Relaxed structures from a DFT study of an adlayer of C6H6 on Si-terminated TiSi(210) (axes b < c < a)

They can include metastable forms and reference structures, such as a clean host or a free molecule. Learned potentials proposed many of the starting structures, and made any amorphous part.

A slab (C12H12Si64Ti64), relaxed in rev-vdW-DF2 with the first 72 atoms held:
152
Lattice="13.9654 0 0 -0.3216 13.9617 0 0 0 27.5" pbc="T T F"
Si 6.966 1.031 6
Si 13.211 1.752 6
Si 3.394 4.522 6
Si 9.639 5.242 6
Si -0.178 8.012 6
Si 6.067 8.733 6
Si 10.216 11.503 6
Si 2.496 12.223 6
Ti 4.547 0.161 6.142
Ti 8.825 2.804 6.142
Ti 0.975 3.652 6.142
Ti 5.253 6.295 6.142
Ti 11.369 7.142 6.142
Ti 1.682 9.785 6.142
Ti 7.797 10.633 6.142
Ti 12.075 13.275 6.142
Ti 1.365 0.478 6.636
Ti 5.644 3.121 6.636
Ti 11.759 3.969 6.636
Ti 2.072 6.612 6.636
Ti 8.187 7.459 6.636
Ti 12.466 10.102 6.636
Ti 4.616 10.95 6.636
Ti 8.894 13.593 6.636
Si 10.945 1.531 6.778
Si 3.225 2.251 6.778
Si 7.373 5.021 6.778
Si 13.618 5.742 6.778
Si 3.802 8.511 6.778
Si 10.047 9.232 6.778
Si 0.23 12.002 6.778
Si 6.475 12.723 6.778
Si 1.505 2.589 8.426
Si 7.75 3.309 8.426
Si 11.899 6.079 8.426
Si 4.179 6.8 8.426
Si 8.327 9.57 8.426
Si 0.607 10.29 8.426
Si 4.755 13.06 8.426
Si 11.001 13.781 8.426
Ti 6.936 0.871 8.568
Ti 13.052 1.719 8.568
Ti 3.365 4.362 8.568
Ti 9.48 5.209 8.568
Ti 13.758 7.852 8.568
Ti 5.908 8.7 8.568
Ti 10.186 11.343 8.568
Ti 2.336 12.19 8.568
Ti 3.755 1.188 9.062
Ti 9.87 2.036 9.062
Ti 0.183 4.679 9.062
Ti 6.298 5.526 9.062
Ti 10.577 8.169 9.062
Ti 2.727 9.017 9.062
Ti 7.005 11.66 9.062
Ti 13.12 12.507 9.062
Si 1.336 0.318 9.204
Si 5.484 3.088 9.204
Si 11.73 3.809 9.204
Si 1.913 6.579 9.204
Si 8.158 7.299 9.204
Si 12.306 10.069 9.204
Si 4.586 10.79 9.204
Si 8.735 13.559 9.204
Si 13.582 0.656 10.852
Si 5.862 1.377 10.852
Si 10.01 4.146 10.852
Si 2.29 4.867 10.852
Si 6.438 7.637 10.852
Si 12.683 8.357 10.852
Si 2.866 11.127 10.852
Si 9.112 11.848 10.852
Ti 1.477 2.42 11.048
Ti 7.58 3.28 11.039
Ti 11.876 5.905 11.033
Ti 4.009 6.768 11.038
Ti 8.299 9.4 11.049
Ti 0.436 10.261 11.038
Ti 4.733 12.886 11.032
Ti 10.83 13.749 11.038
Ti 7.977 0.104 11.492
Ti 12.259 2.745 11.506
Ti 4.404 3.587 11.514
Ti 8.685 6.229 11.51
Ti 0.833 7.085 11.492
Ti 5.116 9.726 11.507
Ti 11.226 10.567 11.513
Ti 1.541 13.21 11.509
Si 3.632 1.112 11.621
Si 9.799 1.91 11.618
Si 6.226 5.399 11.628
Si 10.454 8.092 11.623
Si 2.656 8.89 11.618
Si 13.048 12.379 11.628
Si 0.053 4.615 11.664
Si 6.875 11.595 11.664
Ti 9.999 4.008 13.347
Ti 2.857 10.989 13.347
Ti 13.578 0.522 13.354
Ti 5.741 1.352 13.356
Ti 2.176 4.842 13.355
Ti 6.435 7.504 13.355
Ti 12.563 8.335 13.353
Ti 8.999 11.823 13.355
Si 8.189 2.191 13.523
Si 0.379 2.994 13.532
Si 4.622 5.676 13.533
Si 10.774 6.475 13.486
Si 1.046 9.173 13.522
Si 7.202 9.976 13.536
Si 11.444 12.656 13.533
Si 3.628 13.456 13.479
Ti 10.431 0.812 13.751
Ti 2.531 1.716 13.758
Ti 6.865 4.311 13.77
Ti 3.289 7.794 13.751
Ti 9.354 8.696 13.762
Ti 13.687 11.292 13.769
Ti 12.927 5.211 13.889
Ti 5.78 12.193 13.885
Si 0.847 6.897 14.138
Si 7.667 13.876 14.141
Si 12.07 2.689 14.165
Si 4.392 3.397 14.195
Si 8.513 6.204 14.192
Si 4.927 9.672 14.169
Si 11.216 10.378 14.195
Si 1.37 13.185 14.192
H 11.52 4.924 16.273
H 4.31 11.88 16.294
H 4.278 0.361 16.61
C 12.396 5.487 16.613
H 11.353 7.382 16.644
C 5.141 12.514 16.614
H 13.671 3.741 16.714
H 6.547 10.873 16.746
C 4.933 13.886 16.829
C 13.596 4.817 16.885
C 12.29 6.865 16.861
C 6.391 11.944 16.892
C 6.282 0.715 17.338
C 0.718 5.524 17.413
C 13.371 7.562 17.395
C 7.423 12.746 17.399
H 6.118 1.782 17.502
C 7.526 0.142 17.625
H 1.656 5.005 17.617
H 13.289 8.633 17.586
H 8.399 12.305 17.609
C 0.602 6.889 17.67
H 8.333 0.764 18.016
H 1.452 7.439 18.079

A slab (C12H12Si64Ti64), relaxed in rev-vdW-DF2 with the first 72 atoms held:
152
Lattice="13.9654 0 0 -0.3216 13.9617 0 0 0 27.5" pbc="T T F"
Si 6.966 1.031 6
Si 13.211 1.752 6
Si 3.394 4.522 6
Si 9.639 5.242 6
Si -0.178 8.012 6
Si 6.067 8.733 6
Si 10.216 11.503 6
Si 2.496 12.223 6
Ti 4.547 0.161 6.142
Ti 8.825 2.804 6.142
Ti 0.975 3.652 6.142
Ti 5.253 6.295 6.142
Ti 11.369 7.142 6.142
Ti 1.682 9.785 6.142
Ti 7.797 10.633 6.142
Ti 12.075 13.275 6.142
Ti 1.365 0.478 6.636
Ti 5.644 3.121 6.636
Ti 11.759 3.969 6.636
Ti 2.072 6.612 6.636
Ti 8.187 7.459 6.636
Ti 12.466 10.102 6.636
Ti 4.616 10.95 6.636
Ti 8.894 13.593 6.636
Si 10.945 1.531 6.778
Si 3.225 2.251 6.778
Si 7.373 5.021 6.778
Si 13.618 5.742 6.778
Si 3.802 8.511 6.778
Si 10.047 9.232 6.778
Si 0.23 12.002 6.778
Si 6.475 12.723 6.778
Si 1.505 2.589 8.426
Si 7.75 3.309 8.426
Si 11.899 6.079 8.426
Si 4.179 6.8 8.426
Si 8.327 9.57 8.426
Si 0.607 10.29 8.426
Si 4.755 13.06 8.426
Si 11.001 13.781 8.426
Ti 6.936 0.871 8.568
Ti 13.052 1.719 8.568
Ti 3.365 4.362 8.568
Ti 9.48 5.209 8.568
Ti 13.758 7.852 8.568
Ti 5.908 8.7 8.568
Ti 10.186 11.343 8.568
Ti 2.336 12.19 8.568
Ti 3.755 1.188 9.062
Ti 9.87 2.036 9.062
Ti 0.183 4.679 9.062
Ti 6.298 5.526 9.062
Ti 10.577 8.169 9.062
Ti 2.727 9.017 9.062
Ti 7.005 11.66 9.062
Ti 13.12 12.507 9.062
Si 1.336 0.318 9.204
Si 5.484 3.088 9.204
Si 11.73 3.809 9.204
Si 1.913 6.579 9.204
Si 8.158 7.299 9.204
Si 12.306 10.069 9.204
Si 4.586 10.79 9.204
Si 8.735 13.559 9.204
Si 13.582 0.656 10.852
Si 5.862 1.377 10.852
Si 10.01 4.146 10.852
Si 2.29 4.867 10.852
Si 6.438 7.637 10.852
Si 12.683 8.357 10.852
Si 2.866 11.127 10.852
Si 9.112 11.848 10.852
Ti 1.474 2.423 11.046
Ti 7.578 3.282 11.041
Ti 11.874 5.905 11.032
Ti 4.007 6.772 11.031
Ti 8.306 9.395 11.039
Ti 0.441 10.257 11.046
Ti 4.731 12.889 11.039
Ti 10.828 13.75 11.039
Ti 7.975 0.099 11.508
Ti 12.257 2.744 11.502
Ti 4.403 3.591 11.511
Ti 8.683 6.231 11.511
Ti 0.839 7.087 11.502
Ti 5.121 9.723 11.488
Ti 11.226 10.567 11.511
Ti 1.54 13.21 11.511
Si 3.628 1.114 11.627
Si 9.795 1.909 11.623
Si 6.226 5.403 11.623
Si 10.455 8.092 11.623
Si 6.885 11.584 11.621
Si 13.047 12.378 11.626
Si 0.049 4.616 11.661
Si 2.67 8.886 11.658
Ti 9.99 4.009 13.346
Ti 13.571 0.523 13.352
Ti 5.731 1.368 13.355
Ti 2.162 4.846 13.351
Ti 6.425 7.516 13.358
Ti 12.56 8.338 13.353
Ti 2.852 11.014 13.351
Ti 8.987 11.835 13.354
Si 8.182 2.189 13.53
Si 0.373 2.994 13.528
Si 4.606 5.681 13.483
Si 10.768 6.477 13.482
Si 1.047 9.176 13.53
Si 7.209 9.985 13.525
Si 11.438 12.658 13.53
Si 3.627 13.476 13.533
Ti 10.42 0.808 13.76
Ti 2.529 1.726 13.771
Ti 6.859 4.312 13.76
Ti 9.352 8.697 13.76
Ti 13.683 11.295 13.769
Ti 5.78 12.197 13.754
Ti 12.916 5.208 13.886
Ti 3.301 7.81 13.876
Si 0.817 6.898 14.149
Si 4.938 9.736 14.131
Si 12.06 2.683 14.151
Si 4.386 3.416 14.194
Si 8.505 6.207 14.192
Si 11.211 10.38 14.191
Si 1.358 13.193 14.194
Si 7.635 13.875 14.188
H 11.385 4.956 16.155
H 2.991 6.492 16.266
C 12.257 5.446 16.601
H 5.42 6.043 16.591
C 3.659 7.298 16.588
H 13.425 3.628 16.689
H 11.314 7.392 16.663
H 2.079 8.773 16.695
C 5.021 7.036 16.807
C 13.393 4.694 16.923
C 12.199 6.809 16.929
C 3.14 8.571 16.86
C 5.85 8.033 17.317
C 3.978 9.57 17.371
H 6.909 7.827 17.485
C 0.496 5.301 17.593
C 13.259 7.405 17.608
C 5.325 9.298 17.602
H 3.576 10.564 17.576
H 1.38 4.715 17.852
C 0.419 6.647 17.947
H 13.209 8.463 17.874
H 5.979 10.079 17.996
H 1.244 7.112 18.488

A slab (C12H12Si64Ti64), relaxed in rev-vdW-DF2 with the first 72 atoms held:
152
Lattice="13.9654 0 0 -0.3216 13.9617 0 0 0 27.5" pbc="T T F"
Si 6.966 1.031 6
Si 13.211 1.752 6
Si 3.394 4.522 6
Si 9.639 5.242 6
Si -0.178 8.012 6
Si 6.067 8.733 6
Si 10.216 11.503 6
Si 2.496 12.223 6
Ti 4.547 0.161 6.142
Ti 8.825 2.804 6.142
Ti 0.975 3.652 6.142
Ti 5.253 6.295 6.142
Ti 11.369 7.142 6.142
Ti 1.682 9.785 6.142
Ti 7.797 10.633 6.142
Ti 12.075 13.275 6.142
Ti 1.365 0.478 6.636
Ti 5.644 3.121 6.636
Ti 11.759 3.969 6.636
Ti 2.072 6.612 6.636
Ti 8.187 7.459 6.636
Ti 12.466 10.102 6.636
Ti 4.616 10.95 6.636
Ti 8.894 13.593 6.636
Si 10.945 1.531 6.778
Si 3.225 2.251 6.778
Si 7.373 5.021 6.778
Si 13.618 5.742 6.778
Si 3.802 8.511 6.778
Si 10.047 9.232 6.778
Si 0.23 12.002 6.778
Si 6.475 12.723 6.778
Si 1.505 2.589 8.426
Si 7.75 3.309 8.426
Si 11.899 6.079 8.426
Si 4.179 6.8 8.426
Si 8.327 9.57 8.426
Si 0.607 10.29 8.426
Si 4.755 13.06 8.426
Si 11.001 13.781 8.426
Ti 6.936 0.871 8.568
Ti 13.052 1.719 8.568
Ti 3.365 4.362 8.568
Ti 9.48 5.209 8.568
Ti 13.758 7.852 8.568
Ti 5.908 8.7 8.568
Ti 10.186 11.343 8.568
Ti 2.336 12.19 8.568
Ti 3.755 1.188 9.062
Ti 9.87 2.036 9.062
Ti 0.183 4.679 9.062
Ti 6.298 5.526 9.062
Ti 10.577 8.169 9.062
Ti 2.727 9.017 9.062
Ti 7.005 11.66 9.062
Ti 13.12 12.507 9.062
Si 1.336 0.318 9.204
Si 5.484 3.088 9.204
Si 11.73 3.809 9.204
Si 1.913 6.579 9.204
Si 8.158 7.299 9.204
Si 12.306 10.069 9.204
Si 4.586 10.79 9.204
Si 8.735 13.559 9.204
Si 13.582 0.656 10.852
Si 5.862 1.377 10.852
Si 10.01 4.146 10.852
Si 2.29 4.867 10.852
Si 6.438 7.637 10.852
Si 12.683 8.357 10.852
Si 2.866 11.127 10.852
Si 9.112 11.848 10.852
Ti 1.475 2.423 11.044
Ti 7.579 3.281 11.04
Ti 11.874 5.906 11.035
Ti 4.006 6.773 11.041
Ti 8.303 9.395 11.041
Ti 0.434 10.263 11.031
Ti 4.732 12.887 11.038
Ti 10.834 13.744 11.045
Ti 7.974 0.097 11.509
Ti 12.258 2.743 11.505
Ti 4.404 3.591 11.511
Ti 8.685 6.229 11.51
Ti 0.833 7.088 11.498
Ti 5.111 9.722 11.511
Ti 11.231 10.569 11.508
Ti 1.547 13.213 11.493
Si 3.631 1.116 11.621
Si 9.796 1.906 11.622
Si 6.225 5.402 11.629
Si 10.454 8.09 11.623
Si 2.656 8.896 11.619
Si 6.882 11.581 11.628
Si 0.051 4.618 11.662
Si 13.06 12.373 11.66
Ti 9.995 4.007 13.347
Ti 12.553 8.334 13.346
Ti 13.566 0.534 13.352
Ti 5.734 1.367 13.353
Ti 2.17 4.855 13.357
Ti 6.43 7.509 13.357
Ti 2.855 11.008 13.352
Ti 8.983 11.831 13.354
Si 8.184 2.188 13.528
Si 0.378 2.999 13.525
Si 4.618 5.685 13.536
Si 10.775 6.472 13.499
Si 1.034 9.181 13.48
Si 7.198 9.979 13.533
Si 11.436 12.657 13.529
Si 3.635 13.477 13.524
Ti 10.423 0.811 13.76
Ti 2.533 1.728 13.757
Ti 6.861 4.311 13.77
Ti 3.289 7.807 13.753
Ti 9.343 8.69 13.758
Ti 5.779 12.19 13.768
Ti 12.931 5.215 13.89
Ti 13.688 11.301 13.884
Si 1.367 13.225 14.14
Si 12.067 2.688 14.159
Si 4.39 3.409 14.194
Si 8.507 6.202 14.19
Si 0.839 6.917 14.155
Si 4.925 9.703 14.192
Si 11.183 10.374 14.166
Si 7.634 13.874 14.188
H 13.364 10.026 16.189
H 11.595 4.847 16.257
H 13.736 3.615 16.586
C 12.475 5.372 16.644
H 1.851 9.804 16.568
C -0.029 10.875 16.58
H 12.206 12.165 16.725
C 1.346 10.737 16.828
C 13.671 4.673 16.852
H 11.439 7.258 16.86
C 13.279 12.068 16.906
C 12.374 6.719 17.024
C 0.802 5.322 17.432
C 2.056 11.786 17.41
C 0.032 13.12 17.485
H 1.74 4.783 17.578
C 13.459 7.352 17.627
H 3.126 11.684 17.597
H 13.811 0.091 17.735
C 1.396 12.976 17.736
C 0.691 6.655 17.823
H 13.377 8.392 17.946
H 1.955 13.8 18.183
H 1.542 7.159 18.285

A slab (C18H18Si64Ti64), relaxed in rev-vdW-DF2 with the first 72 atoms held:
164
Lattice="13.9654 0 0 -0.3216 13.9617 0 0 0 27.5" pbc="T T F"
Si 6.966 1.031 6
Si 13.211 1.752 6
Si 3.394 4.522 6
Si 9.639 5.242 6
Si -0.178 8.012 6
Si 6.067 8.733 6
Si 10.216 11.503 6
Si 2.496 12.223 6
Ti 4.547 0.161 6.142
Ti 8.825 2.804 6.142
Ti 0.975 3.652 6.142
Ti 5.253 6.295 6.142
Ti 11.369 7.142 6.142
Ti 1.682 9.785 6.142
Ti 7.797 10.633 6.142
Ti 12.075 13.275 6.142
Ti 1.365 0.478 6.636
Ti 5.644 3.121 6.636
Ti 11.759 3.969 6.636
Ti 2.072 6.612 6.636
Ti 8.187 7.459 6.636
Ti 12.466 10.102 6.636
Ti 4.616 10.95 6.636
Ti 8.894 13.593 6.636
Si 10.945 1.531 6.778
Si 3.225 2.251 6.778
Si 7.373 5.021 6.778
Si 13.618 5.742 6.778
Si 3.802 8.511 6.778
Si 10.047 9.232 6.778
Si 0.23 12.002 6.778
Si 6.475 12.723 6.778
Si 1.505 2.589 8.426
Si 7.75 3.309 8.426
Si 11.899 6.079 8.426
Si 4.179 6.8 8.426
Si 8.327 9.57 8.426
Si 0.607 10.29 8.426
Si 4.755 13.06 8.426
Si 11.001 13.781 8.426
Ti 6.936 0.871 8.568
Ti 13.052 1.719 8.568
Ti 3.365 4.362 8.568
Ti 9.48 5.209 8.568
Ti 13.758 7.852 8.568
Ti 5.908 8.7 8.568
Ti 10.186 11.343 8.568
Ti 2.336 12.19 8.568
Ti 3.755 1.188 9.062
Ti 9.87 2.036 9.062
Ti 0.183 4.679 9.062
Ti 6.298 5.526 9.062
Ti 10.577 8.169 9.062
Ti 2.727 9.017 9.062
Ti 7.005 11.66 9.062
Ti 13.12 12.507 9.062
Si 1.336 0.318 9.204
Si 5.484 3.088 9.204
Si 11.73 3.809 9.204
Si 1.913 6.579 9.204
Si 8.158 7.299 9.204
Si 12.306 10.069 9.204
Si 4.586 10.79 9.204
Si 8.735 13.559 9.204
Si 13.582 0.656 10.852
Si 5.862 1.377 10.852
Si 10.01 4.146 10.852
Si 2.29 4.867 10.852
Si 6.438 7.637 10.852
Si 12.683 8.357 10.852
Si 2.866 11.127 10.852
Si 9.112 11.848 10.852
Ti 1.476 2.421 11.048
Ti 7.578 3.283 11.038
Ti 11.873 5.906 11.032
Ti 4.008 6.769 11.033
Ti 8.299 9.401 11.045
Ti 0.443 10.255 11.045
Ti 4.731 12.888 11.032
Ti 10.831 13.749 11.037
Ti 7.977 0.107 11.487
Ti 12.259 2.744 11.501
Ti 4.403 3.589 11.514
Ti 8.683 6.23 11.512
Ti 0.838 7.087 11.499
Ti 5.122 9.728 11.5
Ti 11.226 10.568 11.514
Ti 1.543 13.21 11.513
Si 3.631 1.114 11.624
Si 9.799 1.911 11.616
Si 6.226 5.401 11.624
Si 10.452 8.094 11.621
Si 13.05 12.377 11.627
Si 0.05 4.614 11.659
Si 2.67 8.883 11.655
Si 6.877 11.599 11.656
Ti 9.996 4.011 13.344
Ti 2.854 11 13.349
Ti 13.58 0.521 13.353
Ti 5.74 1.363 13.355
Ti 2.163 4.842 13.35
Ti 6.43 7.511 13.354
Ti 12.558 8.34 13.351
Ti 9.001 11.829 13.352
Si 8.19 2.198 13.522
Si 0.377 2.993 13.532
Si 4.609 5.68 13.489
Si 10.77 6.48 13.483
Si 1.044 9.173 13.525
Si 7.209 9.982 13.526
Si 11.446 12.658 13.534
Si 3.632 13.463 13.491
Ti 10.429 0.811 13.746
Ti 2.531 1.722 13.764
Ti 6.861 4.314 13.763
Ti 9.355 8.7 13.762
Ti 13.689 11.295 13.771
Ti 12.913 5.203 13.881
Ti 3.294 7.801 13.873
Ti 5.789 12.203 13.872
Si 0.805 6.894 14.139
Si 4.941 9.704 14.145
Si 7.672 13.886 14.128
Si 12.065 2.682 14.151
Si 4.388 3.411 14.2
Si 8.508 6.207 14.196
Si 11.215 10.382 14.199
Si 1.372 13.188 14.199
H 11.371 4.956 16.125
H 2.971 6.453 16.095
H 4.524 11.9 16.239
H 4.481 0.37 16.644
C 12.234 5.425 16.61
C 3.544 7.257 16.576
H 1.871 8.627 16.608
H 6.772 10.898 16.632
C 5.352 12.529 16.586
H 13.377 3.592 16.69
H 5.367 6.101 16.677
H 11.315 7.382 16.681
C 6.607 11.958 16.836
C 13.351 4.652 16.949
C 4.878 7.04 16.947
C 2.913 8.466 16.894
C 5.136 13.89 16.852
C 12.183 6.782 16.964
C 6.484 0.705 17.385
C 7.636 12.743 17.369
C 7.732 0.129 17.646
H 6.317 1.765 17.586
C 3.608 9.443 17.615
H 8.617 12.302 17.552
C 0.442 5.231 17.661
C 13.229 7.349 17.686
C 5.565 8.013 17.669
H 1.313 4.63 17.929
H 3.116 10.384 17.873
C 0.37 6.57 18.041
H 6.601 7.843 17.966
H 13.186 8.402 17.972
C 4.922 9.208 18.013
H 8.538 0.741 18.055
H 1.186 7.016 18.612
H 5.456 9.964 18.591

A slab (C18H18Si64Ti64), relaxed in rev-vdW-DF2 with the first 72 atoms held:
164
Lattice="13.9654 0 0 -0.3216 13.9617 0 0 0 27.5" pbc="T T F"
Si 6.966 1.031 6
Si 13.211 1.752 6
Si 3.394 4.522 6
Si 9.639 5.242 6
Si -0.178 8.012 6
Si 6.067 8.733 6
Si 10.216 11.503 6
Si 2.496 12.223 6
Ti 4.547 0.161 6.142
Ti 8.825 2.804 6.142
Ti 0.975 3.652 6.142
Ti 5.253 6.295 6.142
Ti 11.369 7.142 6.142
Ti 1.682 9.785 6.142
Ti 7.797 10.633 6.142
Ti 12.075 13.275 6.142
Ti 1.365 0.478 6.636
Ti 5.644 3.121 6.636
Ti 11.759 3.969 6.636
Ti 2.072 6.612 6.636
Ti 8.187 7.459 6.636
Ti 12.466 10.102 6.636
Ti 4.616 10.95 6.636
Ti 8.894 13.593 6.636
Si 10.945 1.531 6.778
Si 3.225 2.251 6.778
Si 7.373 5.021 6.778
Si 13.618 5.742 6.778
Si 3.802 8.511 6.778
Si 10.047 9.232 6.778
Si 0.23 12.002 6.778
Si 6.475 12.723 6.778
Si 1.505 2.589 8.426
Si 7.75 3.309 8.426
Si 11.899 6.079 8.426
Si 4.179 6.8 8.426
Si 8.327 9.57 8.426
Si 0.607 10.29 8.426
Si 4.755 13.06 8.426
Si 11.001 13.781 8.426
Ti 6.936 0.871 8.568
Ti 13.052 1.719 8.568
Ti 3.365 4.362 8.568
Ti 9.48 5.209 8.568
Ti 13.758 7.852 8.568
Ti 5.908 8.7 8.568
Ti 10.186 11.343 8.568
Ti 2.336 12.19 8.568
Ti 3.755 1.188 9.062
Ti 9.87 2.036 9.062
Ti 0.183 4.679 9.062
Ti 6.298 5.526 9.062
Ti 10.577 8.169 9.062
Ti 2.727 9.017 9.062
Ti 7.005 11.66 9.062
Ti 13.12 12.507 9.062
Si 1.336 0.318 9.204
Si 5.484 3.088 9.204
Si 11.73 3.809 9.204
Si 1.913 6.579 9.204
Si 8.158 7.299 9.204
Si 12.306 10.069 9.204
Si 4.586 10.79 9.204
Si 8.735 13.559 9.204
Si 13.582 0.656 10.852
Si 5.862 1.377 10.852
Si 10.01 4.146 10.852
Si 2.29 4.867 10.852
Si 6.438 7.637 10.852
Si 12.683 8.357 10.852
Si 2.866 11.127 10.852
Si 9.112 11.848 10.852
Ti 1.475 2.42 11.046
Ti 7.579 3.281 11.033
Ti 11.876 5.906 11.031
Ti 4.014 6.763 11.042
Ti 8.299 9.402 11.046
Ti 0.436 10.262 11.038
Ti 4.731 12.887 11.034
Ti 10.828 13.752 11.04
Ti 7.976 0.106 11.5
Ti 12.256 2.746 11.508
Ti 4.408 3.589 11.508
Ti 8.692 6.231 11.5
Ti 0.833 7.085 11.492
Ti 5.117 9.725 11.506
Ti 11.226 10.57 11.514
Ti 1.541 13.209 11.51
Si 3.63 1.111 11.62
Si 9.798 1.913 11.618
Si 10.455 8.097 11.618
Si 2.658 8.889 11.616
Si 13.047 12.381 11.628
Si 0.052 4.614 11.659
Si 6.24 5.391 11.659
Si 6.874 11.597 11.662
Ti 5.73 1.352 13.348
Ti 9.996 4.016 13.345
Ti 2.858 10.99 13.346
Ti 13.575 0.525 13.355
Ti 2.171 4.846 13.353
Ti 6.432 7.512 13.354
Ti 12.564 8.344 13.351
Ti 8.994 11.834 13.358
Si 8.177 2.198 13.492
Si 0.375 2.997 13.53
Si 4.619 5.677 13.527
Si 10.782 6.483 13.482
Si 1.048 9.176 13.523
Si 7.205 9.98 13.533
Si 11.442 12.662 13.536
Si 3.629 13.456 13.493
Ti 3.288 7.795 13.749
Ti 10.425 0.816 13.75
Ti 2.52 1.709 13.755
Ti 9.358 8.704 13.756
Ti 13.685 11.293 13.769
Ti 6.869 4.321 13.881
Ti 12.93 5.216 13.88
Ti 5.783 12.194 13.883
Si 0.847 6.903 14.138
Si 12.065 2.693 14.168
Si 4.36 3.393 14.165
Si 8.525 6.235 14.159
Si 4.929 9.669 14.164
Si 11.215 10.384 14.199
Si 1.366 13.183 14.193
Si 7.656 13.891 14.162
H 6.534 3.078 16.142
H 11.637 4.937 16.181
H 4.285 11.827 16.267
C 7.051 3.929 16.606
H 5.291 5.186 16.604
C 12.501 5.48 16.583
H 11.479 7.387 16.605
H 6.503 10.739 16.602
H 13.748 3.715 16.693
C 5.127 12.408 16.654
H 8.937 2.884 16.762
H 4.293 0.263 16.856
C 13.68 4.786 16.891
C 6.343 5.104 16.887
C 12.399 6.853 16.856
C 6.368 11.792 16.86
C 8.394 3.804 16.991
C 4.941 13.749 17.023
C 13.47 7.526 17.443
C 7.421 12.517 17.434
C 0.788 5.469 17.472
C 6.984 6.161 17.541
C 6.303 0.495 17.619
H 13.396 8.596 17.647
H 8.393 12.041 17.577
C 9.02 4.849 17.666
H 1.712 4.934 17.702
C 0.681 6.832 17.746
H 6.441 7.086 17.745
C 7.223 13.84 17.818
H 6.154 1.53 17.929
C 8.317 6.03 17.93
H 10.06 4.754 17.982
H 1.523 7.364 18.194
H 8.362 0.441 18.275
H 8.816 6.853 18.446
